Relaxed structures: R-3 CaPdF6(01-12) on P6322 BaAl2O4(10-10)

3 cells of CaPdF6(01-12) on 2 of BaAl2O4(10-10), with [2-1-10] along [1-210]; the film is strained by +3.6% and +2.5% in the plane and −0.6% along its normal. The learned potential PET-MAD placed the film on the substrate, for up to three pairs of terminations. DFT then relaxed up to 6 Å on each side of the interface, with the rest of the substrate held and the rest of the film rigid, and the same atoms of each slab alone.

The interface (40 Al, 20 Ba, 15 Ca, 90 F, 80 O and 15 Pd atoms), relaxed in r2SCAN+rVV10:
260
Lattice="5.1834 0 0 0 17.7333 0 0 0 53.76" pbc="T T F"
O 1.029 4.288 6.847
O 1.029 13.155 6.847
O 4.153 0.147 6.853
O 4.153 9.014 6.853
Ba 2.593 2.218 6.963
Ba 2.593 11.085 6.963
Ba 2.594 6.656 7.085
Ba 2.594 15.523 7.085
O 0 6.649 8.112
O 0 15.515 8.112
Al 0.137 4.872 8.202
Al 5.048 8.427 8.205
Al 0.137 13.738 8.202
Al 5.048 17.294 8.205
O 1.555 0.036 8.404
O 3.63 4.395 8.4
O 1.555 8.903 8.404
O 3.63 13.262 8.4
O 1.014 4.578 9.72
O 4.169 8.718 9.721
O 1.014 13.444 9.72
O 4.169 17.584 9.721
Al 2.537 0.462 9.8
O 2.595 2.217 9.772
Al 2.648 3.971 9.797
Al 2.537 9.329 9.8
O 2.595 11.083 9.772
Al 2.648 12.838 9.797
O 1.783 0.033 11.315
Ba 0 2.219 11.3
O 3.397 4.4 11.314
Ba 0 6.651 11.252
O 1.783 8.9 11.315
Ba 0 11.086 11.3
O 3.397 13.267 11.314
Ba 0 15.517 11.252
Al 2.592 4.911 12.783
O 2.592 6.65 12.783
Al 2.592 8.389 12.783
Al 2.592 13.777 12.783
O 2.592 15.517 12.783
Al 2.592 17.256 12.783
O 4.272 0 12.865
O 0.911 4.433 12.865
O 4.272 8.867 12.865
O 0.911 13.3 12.865
O 1.68 0 14.197
O 3.503 4.433 14.197
O 1.68 8.867 14.197
O 3.503 13.3 14.197
Al 0 0.477 14.279
O 0 2.217 14.279
Al 0 3.956 14.279
Al 0 9.344 14.279
O 0 11.083 14.279
Al 0 12.822 14.279
O 4.415 0 15.776
Ba 2.592 2.217 15.776
O 0.769 4.433 15.776
Ba 2.592 6.65 15.776
O 4.415 8.867 15.776
Ba 2.592 11.083 15.776
O 0.769 13.3 15.776
Ba 2.592 15.517 15.776
Al 0 4.911 17.272
O 0 6.65 17.272
Al 0 8.389 17.272
Al 0 13.777 17.272
O 0 15.517 17.272
Al 0 17.256 17.272
O 1.68 0 17.354
O 3.503 4.433 17.354
O 1.68 8.867 17.354
O 3.503 13.3 17.354
O 4.272 0 18.686
O 0.911 4.433 18.686
O 4.272 8.867 18.686
O 0.911 13.3 18.686
Al 2.592 0.477 18.768
O 2.592 2.217 18.768
Al 2.592 3.956 18.768
Al 2.592 9.344 18.768
O 2.592 11.083 18.768
Al 2.592 12.822 18.768
O 1.823 0 20.265
Ba 0 2.217 20.265
O 3.361 4.433 20.265
Ba 0 6.65 20.265
O 1.823 8.867 20.265
Ba 0 11.083 20.265
O 3.361 13.3 20.265
Ba 0 15.517 20.265
O 4.272 0 21.843
O 0.911 4.433 21.843
Al 2.592 4.911 21.761
O 2.592 6.65 21.761
Al 2.592 8.389 21.761
O 4.272 8.867 21.843
O 0.911 13.3 21.843
Al 2.592 13.777 21.761
O 2.592 15.517 21.761
Al 2.592 17.256 21.761
O 0.037 2.247 23.145
O 1.675 0.011 23.153
Al 0.01 0.506 23.219
O 3.524 4.455 23.189
O 1.632 8.846 23.154
O 3.5 13.302 23.178
Al 0.026 3.98 23.291
Al 5.139 9.336 23.288
O 0.011 11.089 23.29
Al 0.004 12.845 23.304
Ba 2.64 2.195 24.488
Ba 2.56 11.052 24.624
O 4.364 0.155 24.693
Ba 2.4 6.73 24.734
O 4.252 8.816 24.707
O 0.699 13.357 24.841
Ba 2.571 15.54 24.757
O 0.799 4.34 24.858
O 5.106 15.72 26.043
O 1.708 0.181 26.12
O 4.746 6.485 26.087
O 1.379 8.653 26.25
Al 0.002 17.443 26.172
Al 5.17 4.845 26.348
Al 4.876 8.235 26.264
Al 5.123 14.002 26.322
O 3.462 13.499 26.483
O 3.811 3.767 26.604
O 2.216 11.087 27.165
O 4.339 0.525 27.49
Al 2.624 0.563 27.523
Al 2.334 12.749 27.546
O 3.83 8.697 27.594
Al 2.217 9.399 27.594
O 1.25 4.733 27.725
Al 2.616 3.596 27.792
O 0.887 13.679 27.765
O 2.039 2.038 28.229
F 1.795 17.1 28.562
F 1.133 8.912 28.882
F 2.631 6.775 29.085
F 3.087 12.707 29.232
F 3.252 4.187 29.342
F 0.574 11.605 29.4
F 3.333 15.203 29.549
Ca 0.149 1.667 29.628
F 3.094 10.089 29.568
Pd 1.617 5.272 29.666
Ca 4.413 8.319 29.805
F 0.028 6.249 29.899
Ca 5.087 13.815 29.91
F 4.055 17.707 30.078
F 0.647 3.716 30.271
Pd 2.477 16.703 30.347
Pd 2.14 11.46 30.507
F 0.886 15.715 30.645
F 1.6 0.544 30.983
F 1.405 12.972 31.376
F 2.164 5.593 31.485
F 1.199 10.248 31.563
F 3.51 11.27 31.807
F 3.874 2.13 31.97
F 3.796 8.095 32.024
F 3.927 13.888 31.968
F 3.162 16.352 32.044
F 0.155 0.224 33.201
F 0.901 2.888 33.167
F 0.097 6.108 33.212
F 0.946 8.7 33.281
F 0.907 14.722 33.258
F 0.171 12.002 33.371
Pd 4.553 1.883 33.743
Ca 1.958 4.856 33.73
Pd 4.544 7.784 33.774
Ca 2.018 10.746 33.77
Pd 4.562 13.692 33.771
Ca 1.928 16.684 33.867
F 3.757 3.536 34.342
F 3.757 9.447 34.342
F 3.757 15.358 34.342
F 3.019 0.874 34.388
F 3.019 6.785 34.388
F 3.019 12.696 34.388
F 0.215 1.587 35.447
F 0.215 7.498 35.447
F 0.215 13.409 35.447
F 1.081 4.484 35.814
F 1.081 10.395 35.814
F 1.081 16.306 35.814
F 2.72 2.543 36.918
F 3.459 5.204 36.872
F 2.72 8.454 36.918
F 3.459 11.115 36.872
F 2.72 14.365 36.918
F 3.459 17.026 36.872
Ca 4.534 1.247 37.503
Pd 1.943 4.201 37.502
Ca 4.534 7.158 37.503
Pd 1.943 10.112 37.502
Ca 4.534 13.069 37.503
Pd 1.943 16.023 37.502
F 0.427 3.197 38.128
F 1.165 5.859 38.082
F 0.427 9.108 38.128
F 1.165 11.771 38.082
F 0.427 15.02 38.128
F 1.165 17.682 38.082
F 2.806 3.911 39.187
F 2.806 9.822 39.187
F 2.806 15.733 39.187
F 3.673 0.896 39.554
F 3.673 6.808 39.554
F 3.673 12.719 39.554
F 0.867 1.617 40.612
F 0.867 7.528 40.612
F 0.867 13.439 40.612
F 0.128 4.867 40.658
F 0.128 10.778 40.658
F 0.128 16.689 40.658
Pd 4.535 0.614 41.242
Ca 1.942 3.571 41.243
Pd 4.535 6.525 41.242
Ca 1.942 9.482 41.243
Pd 4.535 12.436 41.242
Ca 1.942 15.393 41.243
F 3.732 2.256 41.833
F 3.732 8.168 41.833
F 3.732 14.079 41.833
F 3.04 5.504 41.893
F 3.04 11.415 41.893
F 3.04 17.326 41.893
F 0.222 0.336 42.924
F 0.222 6.247 42.924
F 0.222 12.159 42.924
F 1.024 3.258 43.278
F 1.024 9.169 43.278
F 1.024 15.08 43.278
F 2.647 1.35 44.471
F 3.302 4.047 44.489
F 2.647 7.261 44.471
F 3.302 9.958 44.489
F 2.647 13.172 44.471
F 3.302 15.869 44.489
Ca 4.449 0.044 44.885
Ca 4.449 5.955 44.885
Ca 4.449 11.866 44.885
Pd 1.804 2.98 45.044
Pd 1.804 8.891 45.044
Pd 1.804 14.802 45.044
F 0.292 1.921 45.58
F 0.951 4.617 45.609
F 0.292 7.832 45.58
F 0.951 10.528 45.609
F 0.292 13.743 45.58
F 0.951 16.439 45.609
F 2.592 2.721 46.723
F 2.592 8.632 46.723
F 2.592 14.543 46.723

The strained slab of R-3 CaPdF6(01-12) alone (15 Ca, 90 F and 15 Pd atoms), relaxed in r2SCAN+rVV10:
120
Lattice="5.1834 0 0 0 17.7333 0 0 0 32" pbc="T T F"
F 1.152 5.894 6.797
F 1.158 11.802 6.792
F 1.158 17.715 6.791
F 2.787 4.022 7.923
F 2.788 9.93 7.926
F 2.786 15.842 7.923
F 3.425 0.798 7.969
F 3.422 6.71 7.97
F 3.425 12.619 7.969
Pd 1.915 5.644 8.485
Pd 1.916 11.555 8.483
Pd 1.915 17.466 8.481
Ca 4.454 2.673 8.645
Ca 4.457 8.584 8.646
Ca 4.455 14.495 8.645
F 1.051 1.357 9.043
F 0.414 4.571 9.027
F 0.413 10.484 9.022
F 1.052 13.179 9.043
F 0.411 16.395 9.019
F 1.051 7.266 9.051
F 2.677 5.356 10.259
F 2.673 11.27 10.259
F 2.671 17.18 10.258
F 3.413 2.364 10.579
F 3.414 8.275 10.579
F 3.413 14.187 10.579
F 0.576 3.105 11.617
F 0.576 9.017 11.617
F 0.575 14.928 11.616
F 5.074 0.451 11.682
F 5.074 6.362 11.683
F 5.074 12.273 11.682
Ca 1.694 5.047 12.235
Ca 1.694 10.959 12.235
Ca 1.694 16.87 12.235
Pd 4.266 2.088 12.267
Pd 4.266 7.999 12.267
Pd 4.266 13.91 12.267
F 3.489 3.745 12.84
F 3.489 9.657 12.84
F 3.489 15.568 12.84
F 2.751 1.083 12.886
F 2.751 6.995 12.886
F 2.751 12.906 12.886
F 5.13 1.797 13.945
F 5.13 7.708 13.945
F 5.13 13.619 13.945
F 0.814 4.694 14.312
F 0.814 10.605 14.312
F 0.814 16.516 14.312
F 2.452 2.753 15.415
F 3.191 5.414 15.37
F 2.452 8.664 15.415
F 3.191 11.325 15.37
F 2.452 14.575 15.415
F 3.191 17.236 15.37
Ca 4.266 1.457 16
Pd 1.676 4.411 15.999
Ca 4.266 7.368 16
Pd 1.676 10.322 15.999
Ca 4.266 13.279 16
Pd 1.676 16.233 15.999
F 0.898 0.158 16.579
F 0.16 3.407 16.626
F 0.898 6.069 16.579
F 0.16 9.318 16.626
F 0.898 11.98 16.579
F 0.16 15.229 16.626
F 2.539 4.121 17.685
F 2.539 10.032 17.685
F 2.539 15.943 17.685
F 3.405 1.106 18.052
F 3.405 7.018 18.052
F 3.405 12.929 18.052
F 0.6 1.827 19.11
F 0.6 7.738 19.11
F 0.6 13.649 19.11
F 5.043 5.077 19.155
F 5.043 10.988 19.155
F 5.043 16.899 19.155
Pd 4.267 0.823 19.739
Ca 1.674 3.78 19.741
Pd 4.267 6.734 19.739
Ca 1.674 9.692 19.741
Pd 4.267 12.646 19.739
Ca 1.674 15.603 19.741
F 3.464 2.466 20.331
F 3.464 8.377 20.331
F 3.464 14.289 20.331
F 2.772 5.714 20.39
F 2.772 11.625 20.39
F 2.772 17.536 20.39
F 5.138 0.546 21.422
F 5.138 6.457 21.422
F 5.138 12.368 21.422
F 0.756 3.468 21.776
F 0.756 9.379 21.776
F 0.756 15.29 21.776
F 2.379 1.56 22.968
F 3.035 4.257 22.987
F 2.379 7.471 22.968
F 3.035 10.168 22.987
F 2.379 13.382 22.968
F 3.035 16.079 22.987
Ca 4.182 0.254 23.383
Ca 4.182 6.165 23.383
Ca 4.182 12.076 23.383
Pd 1.536 3.189 23.541
Pd 1.536 9.101 23.541
Pd 1.536 15.012 23.541
F 0.025 2.131 24.078
F 0.683 4.827 24.107
F 0.025 8.042 24.078
F 0.683 10.738 24.107
F 0.025 13.953 24.078
F 0.683 16.649 24.107
F 2.324 2.931 25.221
F 2.324 8.842 25.221
F 2.324 14.753 25.221

The interface (40 Al, 20 Ba, 15 Ca, 90 F, 80 O and 15 Pd atoms), relaxed in r2SCAN+rVV10:
260
Lattice="5.1834 0 0 0 17.7333 0 0 0 56" pbc="T T F"
O 0.01 6.65 7.56
O 0.01 15.516 7.56
O 1.659 0.217 7.71
O 3.529 4.227 7.711
O 1.659 9.083 7.71
O 3.529 13.094 7.711
Al 4.998 5.011 7.872
Al 0.196 8.29 7.876
Al 4.998 13.877 7.872
Al 0.196 17.156 7.876
O 4.262 0.03 9.005
O 0.925 4.395 9.003
O 4.262 8.896 9.005
O 0.925 13.262 9.003
Al 2.592 0.54 9.13
Al 2.598 3.892 9.131
Al 2.592 9.407 9.13
Al 2.598 12.759 9.131
O 2.599 2.216 9.606
O 2.599 11.083 9.606
Ba 0.003 2.218 10.623
O 3.361 4.617 10.564
O 1.825 8.683 10.562
Ba 0.003 11.084 10.623
O 3.361 13.484 10.564
O 1.825 17.55 10.562
Ba 5.183 6.651 10.836
Ba 5.183 15.518 10.836
Al 2.599 4.919 12.11
Al 2.585 8.382 12.111
Al 2.599 13.786 12.11
Al 2.585 17.248 12.111
O 4.266 0 12.195
O 0.919 4.433 12.195
O 4.266 8.867 12.195
O 0.919 13.3 12.195
O 2.593 6.651 12.263
O 2.593 15.517 12.263
O 1.68 0 13.525
O 3.503 4.433 13.525
O 1.68 8.867 13.525
O 3.503 13.3 13.525
Al 0 0.477 13.607
O 0 2.217 13.607
Al 0 3.956 13.607
Al 0 9.344 13.607
O 0 11.083 13.607
Al 0 12.822 13.607
O 4.415 0 15.103
Ba 2.592 2.217 15.103
O 0.769 4.433 15.103
Ba 2.592 6.65 15.103
O 4.415 8.867 15.103
Ba 2.592 11.083 15.103
O 0.769 13.3 15.103
Ba 2.592 15.517 15.103
Al 0 4.911 16.6
O 0 6.65 16.6
Al 0 8.389 16.6
Al 0 13.777 16.6
O 0 15.517 16.6
Al 0 17.256 16.6
O 1.68 0 16.682
O 3.503 4.433 16.682
O 1.68 8.867 16.682
O 3.503 13.3 16.682
O 4.272 0 18.014
O 0.911 4.433 18.014
O 4.272 8.867 18.014
O 0.911 13.3 18.014
Al 2.592 0.477 18.096
O 2.592 2.217 18.096
Al 2.592 3.956 18.096
Al 2.592 9.344 18.096
O 2.592 11.083 18.096
Al 2.592 12.822 18.096
O 1.823 0 19.592
Ba 0 2.217 19.592
O 3.361 4.433 19.592
Ba 0 6.65 19.592
O 1.823 8.867 19.592
Ba 0 11.083 19.592
O 3.361 13.3 19.592
Ba 0 15.517 19.592
Al 2.592 4.911 21.089
O 2.592 6.65 21.089
Al 2.592 8.389 21.089
Al 2.592 13.777 21.089
O 2.592 15.517 21.089
Al 2.592 17.256 21.089
O 4.272 0 21.171
O 0.911 4.433 21.171
O 4.272 8.867 21.171
O 0.911 13.3 21.171
O 1.68 0 22.503
O 3.503 4.433 22.503
O 1.68 8.867 22.503
O 3.503 13.3 22.503
Al 0 0.477 22.585
O 0 2.217 22.585
Al 0 3.956 22.585
Al 0 9.344 22.585
O 0 11.083 22.585
Al 0 12.822 22.585
Ba 2.591 2.207 24.047
Ba 2.59 11.118 24.045
O 0.747 4.449 24.103
Ba 2.67 6.673 24.056
O 4.445 8.841 24.093
O 0.744 13.296 24.084
Ba 2.559 15.499 24.084
O 4.413 17.69 24.071
Al 0.112 5.046 25.647
O 0.395 6.771 25.575
Al 0.074 8.489 25.628
O 3.423 13.248 25.616
Al 5.117 13.719 25.578
O 0.034 15.462 25.613
Al 0 17.207 25.569
O 1.678 17.713 25.579
O 3.581 4.679 25.77
O 1.605 9.341 25.79
O 2.725 2.191 26.835
O 4.233 8.97 26.946
Al 2.589 0.44 27.015
O 0.997 4.417 27.026
O 0.782 13.098 26.975
O 4.266 17.674 26.987
Al 2.682 3.92 27.067
Al 2.546 13.015 27.139
Al 2.629 9.548 27.204
O 2.789 11.3 27.532
O 2.959 14.336 28.218
O 1.611 0.035 28.397
Ba 0.056 2.236 28.428
Ba 0.122 10.911 28.461
Ba 0.138 15.537 28.548
O 3.226 4.22 28.7
O 1.875 8.936 28.656
Ba 1.818 6.449 28.964
F 4.406 6.924 29.765
F 4.266 13.023 29.826
F 4.003 0.455 29.936
F 0.923 1.833 31.146
F 0.504 4.993 31.151
F 0.46 10.984 31.193
F 0.487 16.718 31.347
F 1.087 13.707 31.376
F 1.1 7.688 31.479
Pd 4.654 6.627 31.639
Pd 4.663 0.624 31.723
F 3.025 5.562 31.707
Pd 4.698 12.631 31.678
F 3.113 11.557 31.906
F 3.659 2.251 31.985
F 3.697 8.288 32.005
F 3.785 14.261 32.084
Ca 1.984 3.634 32.288
Ca 1.991 9.649 32.298
F 3.171 17.316 32.339
Ca 2.004 15.451 32.49
F 4.901 6.35 33.52
F 0.002 0.678 33.588
F 5.037 12.335 33.607
F 0.265 3.576 33.719
F 0.259 9.482 33.726
F 0.202 15.44 33.797
F 2.592 4.438 34.571
F 2.594 10.327 34.588
F 2.083 1.806 34.725
F 2.005 7.667 34.744
F 2.05 13.627 34.69
F 2.59 16.234 34.701
Ca 3.765 0.408 35.409
Pd 1.118 3.352 35.423
Pd 1.109 9.257 35.426
Ca 3.735 12.208 35.431
Ca 3.724 6.306 35.456
Pd 1.098 15.168 35.454
F 0.312 4.994 36.025
F 0.312 10.905 36.025
F 0.312 16.816 36.025
F 4.758 2.331 36.071
F 4.758 8.243 36.071
F 4.758 14.154 36.071
F 1.954 3.045 37.13
F 1.954 8.956 37.13
F 1.954 14.867 37.13
F 2.82 0.031 37.497
F 2.82 5.942 37.497
F 2.82 11.853 37.497
F 0.015 0.751 38.555
F 4.458 4.001 38.6
F 0.015 6.662 38.555
F 4.458 9.912 38.6
F 0.015 12.573 38.555
F 4.458 15.823 38.6
Ca 1.089 2.705 39.185
Pd 3.682 5.659 39.184
Ca 1.089 8.616 39.185
Pd 3.682 11.57 39.184
Ca 1.089 14.527 39.185
Pd 3.682 17.481 39.184
F 2.904 1.406 39.764
F 2.166 4.655 39.811
F 2.904 7.317 39.764
F 2.166 10.566 39.811
F 2.904 13.229 39.764
F 2.166 16.477 39.811
F 4.545 5.369 40.87
F 4.545 11.28 40.87
F 4.545 17.191 40.87
F 0.228 2.354 41.237
F 0.228 8.265 41.237
F 0.228 14.177 41.237
F 1.867 0.413 42.34
F 2.606 3.075 42.295
F 1.867 6.325 42.34
F 2.606 8.986 42.295
F 1.867 12.236 42.34
F 2.606 14.897 42.295
Pd 1.091 2.071 42.924
Ca 3.681 5.028 42.925
Pd 1.091 7.982 42.924
Ca 3.681 10.94 42.925
Pd 1.091 13.894 42.924
Ca 3.681 16.851 42.925
F 0.287 3.714 43.516
F 0.287 9.626 43.516
F 0.287 15.537 43.516
F 4.779 1.051 43.575
F 4.779 6.962 43.575
F 4.779 12.873 43.575
F 1.961 1.794 44.607
F 1.961 7.705 44.607
F 1.961 13.616 44.607
F 2.763 4.716 44.961
F 2.763 10.627 44.961
F 2.763 16.538 44.961
F 4.386 2.808 46.153
F 5.041 5.505 46.172
F 4.386 8.719 46.153
F 5.041 11.416 46.172
F 4.386 14.63 46.153
F 5.041 17.327 46.172
Ca 1.005 1.502 46.568
Ca 1.005 7.413 46.568
Ca 1.005 13.324 46.568
Pd 3.542 4.438 46.726
Pd 3.542 10.349 46.726
Pd 3.542 16.26 46.726
F 2.69 0.164 47.291
F 2.031 3.379 47.263
F 2.69 6.075 47.291
F 2.031 9.29 47.263
F 2.69 11.986 47.291
F 2.031 15.201 47.263
F 4.331 4.179 48.406
F 4.331 10.09 48.406
F 4.331 16.001 48.406
